Relaxed surfaces of ZrIrZn (Cmcm)

Miller indices refer to the conventional cell with roughly a = 4.6 Å, b = 8.5 Å, c = 4.6 Å. A slab's termination, or an adsorbate's site, needn't be the most stable one. Unless it was free, the lattice is the bulk crystal's, which may come from another functional.

A (001) slab (6 Ir, 6 Zn and 6 Zr atoms), relaxed in LDA:
18
Lattice="4.6859 0 0 -2.343 4.2224 0 0 0 27.1616" pbc="T T F"
Zn 2.343 0.483 7.289
Zr 0 1.928 7.526
Ir 2.343 3.33 7.655
Ir 0 0.843 9.933
Zr 2.343 2.176 9.936
Zn 0 3.618 9.86
Zn 2.343 0.573 12.351
Zr 0 2.033 12.366
Ir 2.343 3.396 12.361
Ir 0 0.827 14.8
Zr 2.343 2.189 14.795
Zn 0 3.65 14.811
Zr 0 2.047 17.226
Ir 2.343 3.379 17.228
Zn 2.343 0.605 17.302
Ir 0 0.892 19.507
Zr 2.343 2.295 19.636
Zn 0 3.739 19.873
